Relaxed structures from a DFT study of Pt on Si's site at the 30° Shockley partial in Si (Fd-3m)

They can include metastable forms and reference structures, such as a clean host or a free molecule. Learned potentials proposed many of the starting structures, and made any amorphous part.

The defect in the dipole's cell (PtSi575, charge -1, net moment 1 μB), relaxed in r2SCAN:
576
Lattice="20.5541 -18.8822 0.9265 19.5229 18.8822 -0.7957 0 0 15.3992" pbc="T T T"
Si 11.991 9.035 -0.327
Si 27.57 9.821 -0.255
Si 16.5 5.891 -0.155
Si 25.388 6.666 -0.164
Si 25.364 9.016 -0.178
Si 14.23 9.821 -0.212
Si 14.25 12.192 -0.2
Si 16.552 3.534 -0.086
Si 23.234 3.527 -0.062
Si 23.177 5.88 -0.119
Si 18.726 6.669 -0.124
Si 18.705 9.026 -0.143
Si 20.93 9.807 -0.135
Si 20.936 12.164 -0.11
Si 23.157 12.948 -0.132
Si 16.494 12.962 -0.127
Si 16.545 15.323 -0.058
Si 23.191 15.305 -0.068
Si 21.025 2.739 -0.043
Si 18.791 16.108 -0.027
Si 12.38 -0.411 0.141
Si 18.919 -0.398 0.083
Si 14.552 0.39 0.068
Si 21.125 0.385 0.066
Si 12.423 -2.779 0.268
Si 25.768 -2.749 0.251
Si 10.289 -6.037 0.441
Si 10.284 -3.728 0.438
Si 30.327 -3.453 0.4
Si 30.312 -5.839 0.483
Si 8.049 -6.729 0.56
Si 32.578 -2.64 0.65
Si 5.876 -2.774 0.672
Si 5.95 -0.392 0.848
Si 3.785 0.408 0.939
Si 39.532 -0.407 1.071
Si 37.336 0.393 1.11
Si 4.062 2.763 1.163
Si 6.331 3.53 1.242
Pt 32.807 -0.407 1.316
Si 6.377 5.895 1.317
Si 33.123 3.587 1.459
Si 33.133 5.928 1.491
Si 8.626 6.652 1.514
Si 28.709 6.709 1.626
Si 28.691 9.048 1.641
Si 10.875 9.856 1.568
Si 9.186 -0.624 1.718
Si 10.951 2.695 1.679
Si 30.93 2.81 1.716
Si 13.136 5.883 1.675
Si 26.512 5.888 1.749
Si 15.354 9.038 1.725
Si 13.174 3.519 1.759
Si 26.562 3.534 1.807
Si 19.845 5.881 1.81
Si 15.366 6.674 1.753
Si 22.063 6.662 1.804
Si 22.039 9.016 1.787
Si 17.587 9.815 1.776
Si 24.255 9.797 1.754
Si 24.254 12.146 1.775
Si 17.601 12.175 1.8
Si 19.832 12.956 1.823
Si 24.492 0.386 1.948
Si 17.683 2.744 1.862
Si 24.361 2.741 1.862
Si 19.901 3.526 1.87
Si 19.88 15.314 1.891
Si 22.108 16.106 1.879
Si 15.6 -0.4 2.042
Si 22.284 -0.401 1.981
Si 28.897 -0.372 1.989
Si 11.246 0.368 2.037
Si 17.805 0.391 2.004
Si 17.958 -16.12 2.102
Si 20.183 -15.322 2.082
Si 20.182 -3.536 2.112
Si 15.727 -2.755 2.129
Si 22.401 -2.754 2.117
Si 20.237 -12.964 2.155
Si 15.818 -12.164 2.211
Si 22.467 -12.18 2.168
Si 15.822 -9.814 2.234
Si 22.487 -9.82 2.197
Si 18.037 -9.028 2.195
Si 24.719 -9.04 2.241
Si 18.017 -6.675 2.181
Si 24.713 -6.677 2.219
Si 13.571 -5.907 2.246
Si 20.234 -5.891 2.169
Si 13.529 -3.554 2.193
Si 26.921 -3.525 2.211
Si 26.944 -5.889 2.293
Si 9.17 -2.884 2.329
Si 29.148 -2.703 2.276
Si 29.202 -9.846 2.395
Si 11.39 -9.069 2.357
Si 11.376 -6.731 2.376
Si 31.446 -6.64 2.443
Si 6.943 -5.958 2.503
Si 6.961 -3.619 2.546
Si 30.988 0.557 2.452
Si 33.68 -5.833 2.615
Si 33.701 -3.435 2.636
Si 7.255 0.366 2.696
Si 35.979 -2.736 2.785
Si 2.712 -0.407 2.857
Si 0.521 0.399 2.906
Si 36.168 -0.373 2.998
Si 33.994 0.502 3.134
Si 7.478 2.707 3.149
Si 34.199 2.831 3.377
Si 32.031 6.71 3.437
Si 9.748 3.435 3.534
Si 9.754 5.828 3.473
Si 11.991 9.04 3.52
Si 29.805 3.708 3.578
Si 29.792 6.017 3.564
Si 11.988 6.657 3.571
Si 14.223 9.843 3.627
Si 27.585 9.807 3.592
Si 14.235 12.222 3.631
Si 14.32 2.737 3.726
Si 27.666 2.761 3.737
Si 16.495 5.886 3.694
Si 23.187 5.879 3.727
Si 18.722 6.667 3.725
Si 25.399 6.67 3.68
Si 18.705 9.025 3.703
Si 25.371 9.02 3.669
Si 20.931 9.808 3.713
Si 20.943 12.166 3.735
Si 23.167 12.95 3.715
Si 16.483 12.976 3.718
Si 21.033 2.74 3.804
Si 16.546 3.528 3.765
Si 23.242 3.525 3.783
Si 16.527 15.339 3.782
Si 23.213 15.308 3.775
Si 18.773 16.113 3.825
Si 18.961 -0.396 3.92
Si 25.538 -0.4 3.923
Si 14.441 0.386 3.948
Si 21.167 0.387 3.902
Si 27.715 0.394 3.864
Si 21.272 -16.116 3.997
Si 23.515 -15.322 4.021
Si 19.059 -2.75 4.027
Si 12.229 -0.429 4.047
Si 16.89 -15.295 4.056
Si 23.575 -12.962 4.095
Si 16.922 -12.945 4.119
Si 19.139 -12.164 4.089
Si 19.149 -9.81 4.117
Si 21.371 -9.03 4.118
Si 21.354 -6.674 4.103
Si 16.904 -5.893 4.107
Si 23.579 -5.896 4.128
Si 16.851 -3.54 4.053
Si 23.533 -3.54 4.063
Si 12.416 -2.776 4.124
Si 25.756 -2.748 4.099
Si 25.817 -12.186 4.159
Si 25.845 -9.818 4.18
Si 14.714 -9.032 4.17
Si 14.694 -6.682 4.159
Si 28.097 -6.653 4.245
Si 12.509 -9.84 4.253
Si 28.085 -9.034 4.293
Si 10.246 -5.917 4.296
Si 30.333 -5.822 4.336
Si 10.226 -3.556 4.301
Si 30.352 -3.43 4.27
Si 8.047 -6.729 4.41
Si 5.917 -2.794 4.512
Si 32.63 -2.676 4.61
Si 6.131 -0.431 4.634
Si 3.923 0.391 4.74
Si 39.456 -0.399 4.934
Si 30.905 0.647 4.863
Si 37.25 0.406 4.984
Si 4.082 2.755 5
Si 32.975 -0.353 5.074
Si 6.345 3.52 5.075
Si 6.385 5.889 5.157
Si 33.126 3.655 5.31
Si 30.927 2.903 5.443
Si 33.134 5.979 5.358
Si 8.631 6.649 5.359
Si 10.875 9.851 5.419
Si 10.924 2.681 5.543
Si 13.127 5.872 5.526
Si 28.7 6.721 5.524
Si 28.689 9.057 5.516
Si 13.16 3.504 5.613
Si 26.504 5.896 5.607
Si 15.36 6.671 5.597
Si 22.065 6.662 5.649
Si 15.35 9.038 5.563
Si 22.039 9.015 5.634
Si 17.586 9.813 5.62
Si 24.255 9.794 5.603
Si 24.251 12.143 5.628
Si 17.602 12.174 5.637
Si 17.688 2.744 5.707
Si 24.351 2.743 5.72
Si 19.904 3.526 5.716
Si 26.549 3.543 5.655
Si 19.848 5.881 5.655
Si 19.835 12.956 5.664
Si 19.887 15.314 5.727
Si 22.118 16.107 5.716
Si 15.635 -0.401 5.846
Si 28.961 -0.353 5.75
Si 17.832 0.392 5.824
Si 24.45 0.389 5.842
Si 20.178 -15.32 5.938
Si 22.253 -0.401 5.86
Si 17.948 -16.113 5.963
Si 20.234 -12.961 6.006
Si 22.464 -12.174 6.021
Si 22.487 -9.814 6.047
Si 18.04 -9.022 6.048
Si 18.016 -6.67 6.036
Si 20.233 -5.889 6.022
Si 13.535 -3.557 6.042
Si 20.179 -3.535 5.965
Si 15.732 -2.755 5.97
Si 22.396 -2.754 5.969
Si 11.092 0.348 5.987
Si 15.827 -12.147 6.062
Si 15.825 -9.801 6.088
Si 24.721 -9.034 6.093
Si 24.716 -6.67 6.068
Si 13.577 -5.91 6.089
Si 26.95 -5.878 6.141
Si 26.922 -3.511 6.061
Si 29.156 -2.689 6.129
Si 29.203 -9.849 6.244
Si 11.39 -9.07 6.184
Si 11.38 -6.733 6.177
Si 31.445 -6.647 6.301
Si 9.145 -2.877 6.307
Si 6.938 -5.962 6.357
Si 6.944 -3.624 6.423
Si 33.688 -5.877 6.492
Si 33.72 -3.504 6.554
Si 2.765 -0.404 6.644
Si 7.095 0.393 6.646
Si 35.988 -2.755 6.656
Si 0.567 0.399 6.702
Si 36.154 -0.391 6.924
Si 9.144 -0.623 6.959
Si 7.448 2.723 7.018
Si 33.953 0.43 7.075
Si 34.161 2.791 7.2
Si 9.746 5.831 7.326
Si 32.025 6.733 7.303
Si 9.733 3.442 7.389
Si 29.846 3.572 7.432
Si 29.825 5.925 7.419
Si 11.984 6.652 7.421
Si 11.992 9.032 7.369
Si 27.569 9.823 7.446
Si 16.501 5.89 7.537
Si 25.386 6.668 7.535
Si 18.706 9.025 7.549
Si 25.364 9.018 7.521
Si 14.232 9.815 7.479
Si 14.256 12.183 7.489
Si 14.333 2.736 7.571
Si 27.661 2.769 7.582
Si 16.553 3.533 7.61
Si 23.231 3.528 7.636
Si 23.176 5.881 7.58
Si 18.727 6.668 7.571
Si 20.931 9.806 7.561
Si 20.937 12.163 7.584
Si 23.158 12.947 7.564
Si 16.499 12.956 7.567
Si 16.556 15.315 7.634
Si 23.193 15.304 7.626
Si 27.833 0.421 7.676
Si 21.023 2.74 7.657
Si 18.8 16.106 7.67
Si 21.287 -16.117 7.84
Si 12.382 -0.412 7.841
Si 18.918 -0.397 7.783
Si 25.627 -0.394 7.752
Si 14.554 0.389 7.767
Si 21.123 0.386 7.766
Si 16.862 -15.313 7.911
Si 23.528 -15.326 7.86
Si 23.58 -12.965 7.938
Si 19.131 -12.173 7.941
Si 16.842 -3.536 7.905
Si 23.534 -3.535 7.912
Si 19.05 -2.75 7.878
Si 25.759 -2.746 7.95
Si 16.909 -12.956 7.973
Si 25.823 -12.194 8.003
Si 19.146 -9.816 7.968
Si 25.846 -9.824 8.027
Si 14.708 -9.03 8.024
Si 21.37 -9.032 7.969
Si 14.683 -6.681 8.014
Si 21.356 -6.674 7.952
Si 16.894 -5.89 7.96
Si 23.582 -5.893 7.978
Si 12.424 -2.78 7.967
Si 12.492 -9.808 8.113
Si 28.084 -9.04 8.142
Si 28.089 -6.658 8.095
Si 10.29 -6.038 8.142
Si 10.285 -3.729 8.139
Si 30.329 -3.441 8.133
Si 30.324 -5.832 8.191
Si 8.049 -6.728 8.26
Si 5.877 -2.776 8.368
Si 32.602 -2.71 8.496
Si 5.952 -0.394 8.539
Si 3.788 0.408 8.627
Si 39.557 -0.409 8.758
Si 37.37 0.397 8.804
Si 4.063 2.762 8.86
Si 6.332 3.528 8.94
Si 32.826 -0.376 8.995
Si 6.376 5.893 9.016
Si 33.12 3.608 9.168
Si 33.133 5.946 9.202
Si 8.626 6.647 9.213
Si 28.699 6.725 9.339
Si 28.687 9.06 9.349
Si 10.876 9.84 9.267
Si 9.184 -0.625 9.415
Si 10.95 2.693 9.377
Si 30.911 2.874 9.388
Si 13.136 5.879 9.373
Si 15.369 6.665 9.447
Si 15.359 9.025 9.416
Si 13.175 3.516 9.458
Si 26.551 3.544 9.51
Si 19.844 5.882 9.509
Si 26.506 5.897 9.453
Si 22.062 6.663 9.504
Si 22.038 9.017 9.486
Si 17.591 9.807 9.471
Si 24.255 9.798 9.454
Si 24.253 12.147 9.474
Si 17.608 12.165 9.493
Si 19.838 12.951 9.519
Si 17.682 2.746 9.561
Si 24.353 2.745 9.565
Si 19.901 3.527 9.57
Si 19.889 15.308 9.587
Si 22.115 16.104 9.576
Si 15.6 -0.399 9.743
Si 22.273 -0.4 9.686
Si 28.836 -0.375 9.67
Si 11.245 0.367 9.736
Si 17.806 0.393 9.706
Si 24.476 0.39 9.657
Si 17.966 -16.117 9.802
Si 20.19 -15.321 9.781
Si 20.178 -3.536 9.812
Si 15.727 -2.753 9.829
Si 22.395 -2.754 9.817
Si 20.239 -12.964 9.854
Si 15.822 -12.158 9.916
Si 22.469 -12.18 9.868
Si 15.822 -9.81 9.937
Si 22.486 -9.82 9.896
Si 18.038 -9.027 9.896
Si 24.719 -9.041 9.941
Si 18.016 -6.674 9.881
Si 24.709 -6.679 9.919
Si 13.571 -5.905 9.948
Si 20.233 -5.891 9.869
Si 13.529 -3.552 9.895
Si 26.903 -3.526 9.914
Si 26.94 -5.89 9.994
Si 9.169 -2.885 10.029
Si 29.127 -2.707 9.993
Si 30.902 0.61 9.988
Si 29.201 -9.852 10.095
Si 11.388 -9.064 10.069
Si 11.376 -6.726 10.082
Si 31.45 -6.66 10.148
Si 6.942 -5.958 10.204
Si 6.96 -3.619 10.246
Si 33.702 -5.908 10.334
Si 33.746 -3.544 10.395
Si 7.251 0.364 10.393
Si 36.015 -2.778 10.496
Si 2.73 -0.409 10.548
Si 0.546 0.396 10.596
Si 36.299 -0.424 10.717
Si 34.133 0.368 10.837
Si 7.476 2.704 10.848
Si 34.202 2.749 11.037
Si 9.747 3.431 11.233
Si 9.752 5.823 11.172
Si 32.035 6.701 11.154
Si 11.992 9.027 11.221
Si 29.803 3.706 11.284
Si 29.792 6.016 11.269
Si 11.988 6.647 11.271
Si 14.235 9.802 11.328
Si 27.582 9.81 11.301
Si 14.258 12.164 11.339
Si 14.319 2.737 11.426
Si 27.66 2.766 11.435
Si 16.495 5.886 11.395
Si 23.184 5.881 11.43
Si 18.722 6.667 11.425
Si 25.395 6.672 11.386
Si 18.705 9.024 11.404
Si 25.368 9.023 11.372
Si 20.93 9.807 11.414
Si 20.943 12.165 11.437
Si 16.498 12.945 11.419
Si 23.166 12.949 11.415
Si 21.031 2.742 11.506
Si 16.545 3.528 11.466
Si 23.24 3.527 11.488
Si 16.552 15.303 11.494
Si 23.214 15.308 11.476
Si 18.791 16.102 11.524
Si 18.96 -0.395 11.624
Si 25.534 -0.399 11.626
Si 14.44 0.387 11.649
Si 21.166 0.388 11.609
Si 27.71 0.399 11.57
Si 21.276 -16.118 11.698
Si 23.517 -15.323 11.721
Si 19.058 -2.75 11.728
Si 12.227 -0.428 11.747
Si 16.883 -15.323 11.755
Si 16.916 -12.965 11.82
Si 23.575 -12.964 11.795
Si 19.135 -12.176 11.789
Si 19.144 -9.819 11.817
Si 21.368 -9.036 11.818
Si 21.35 -6.679 11.803
Si 16.903 -5.893 11.808
Si 23.575 -5.9 11.828
Si 16.85 -3.54 11.754
Si 23.523 -3.543 11.762
Si 12.415 -2.774 11.825
Si 25.742 -2.749 11.801
Si 25.817 -12.189 11.858
Si 25.843 -9.822 11.879
Si 14.714 -9.033 11.874
Si 14.693 -6.683 11.861
Si 28.091 -6.663 11.943
Si 12.512 -9.846 11.962
Si 28.082 -9.042 11.993
Si 10.243 -5.913 12
Si 30.329 -5.844 12.035
Si 10.224 -3.553 12.002
Si 30.345 -3.457 11.971
Si 8.045 -6.726 12.115
Si 5.917 -2.793 12.213
Si 32.634 -2.745 12.311
Si 6.13 -0.431 12.336
Si 3.922 0.389 12.444
Si 30.971 0.587 12.447
Si 39.517 -0.413 12.634
Si 33.031 -0.432 12.742
Si 37.334 0.387 12.686
Si 4.082 2.753 12.702
Si 6.345 3.517 12.775
Si 6.384 5.885 12.857
Si 33.152 3.566 13.008
Si 30.943 2.84 13.112
Si 33.147 5.915 13.053
Si 8.63 6.644 13.058
Si 10.872 9.839 13.117
Si 10.923 2.681 13.243
Si 13.127 5.871 13.229
Si 28.706 6.708 13.234
Si 28.691 9.048 13.219
Si 13.159 3.503 13.314
Si 26.506 5.893 13.309
Si 15.361 6.665 13.304
Si 15.353 9.029 13.275
Si 22.037 9.016 13.336
Si 17.588 9.808 13.326
Si 24.253 9.796 13.305
Si 24.248 12.144 13.33
Si 17.606 12.168 13.349
Si 29.008 -0.364 13.416
Si 17.687 2.746 13.409
Si 24.355 2.742 13.423
Si 19.903 3.528 13.418
Si 26.555 3.541 13.362
Si 19.846 5.882 13.358
Si 22.063 6.663 13.352
Si 19.838 12.952 13.369
Si 19.891 15.31 13.436
Si 22.12 16.106 13.42
Si 15.633 -0.4 13.547
Si 17.829 0.393 13.527
Si 20.178 -15.323 13.638
Si 22.261 -0.402 13.565
Si 24.463 0.388 13.553
Si 17.953 -16.127 13.664
Si 20.234 -12.966 13.707
Si 22.463 -12.177 13.721
Si 22.485 -9.818 13.747
Si 18.037 -9.03 13.748
Si 18.014 -6.676 13.736
Si 20.231 -5.893 13.722
Si 13.534 -3.557 13.742
Si 20.178 -3.537 13.666
Si 15.732 -2.755 13.671
Si 22.395 -2.756 13.672
Si 11.09 0.349 13.688
Si 15.825 -12.166 13.762
Si 15.822 -9.816 13.787
Si 24.718 -9.037 13.792
Si 24.714 -6.674 13.767
Si 13.576 -5.91 13.789
Si 26.947 -5.884 13.839
Si 26.913 -3.516 13.752
Si 29.145 -2.703 13.818
Si 29.2 -9.856 13.944
Si 11.389 -9.071 13.885
Si 11.379 -6.734 13.877
Si 31.443 -6.663 14
Si 9.143 -2.874 14.008
Si 6.935 -5.959 14.06
Si 6.942 -3.622 14.126
Si 33.698 -5.927 14.175
Si 33.729 -3.578 14.237
Si 35.994 -2.783 14.342
Si 7.091 0.393 14.35
Si 2.771 -0.405 14.356
Si 0.575 0.394 14.421
Si 36.204 -0.422 14.579
Si 9.142 -0.621 14.662
Si 7.448 2.724 14.72
Si 33.987 0.256 14.804
Si 34.153 2.667 14.916
Si 9.746 5.832 15.027
Si 32.034 6.707 14.988
Si 9.732 3.443 15.09
Si 29.88 3.51 15.136
Si 29.842 5.879 15.113
Si 11.984 6.654 15.123
Si 14.332 2.737 15.272
Si 27.679 2.756 15.279
Si 27.896 0.412 15.375
Si 21.285 -16.119 15.542
Si 25.67 -0.397 15.45
Si 16.836 -15.349 15.61
Si 23.525 -15.328 15.561
Si 23.578 -12.968 15.639
Si 19.123 -12.186 15.641
Si 16.842 -3.538 15.605
Si 23.539 -3.536 15.612
Si 19.051 -2.752 15.579
Si 16.901 -12.984 15.672
Si 25.82 -12.198 15.703
Si 19.143 -9.825 15.667
Si 25.842 -9.83 15.726
Si 14.707 -9.037 15.721
Si 21.367 -9.037 15.669
Si 14.683 -6.686 15.711
Si 21.356 -6.677 15.652
Si 16.893 -5.893 15.658
Si 23.583 -5.895 15.678
Si 12.495 -9.828 15.803
Si 28.078 -9.047 15.84
Si 28.084 -6.669 15.792
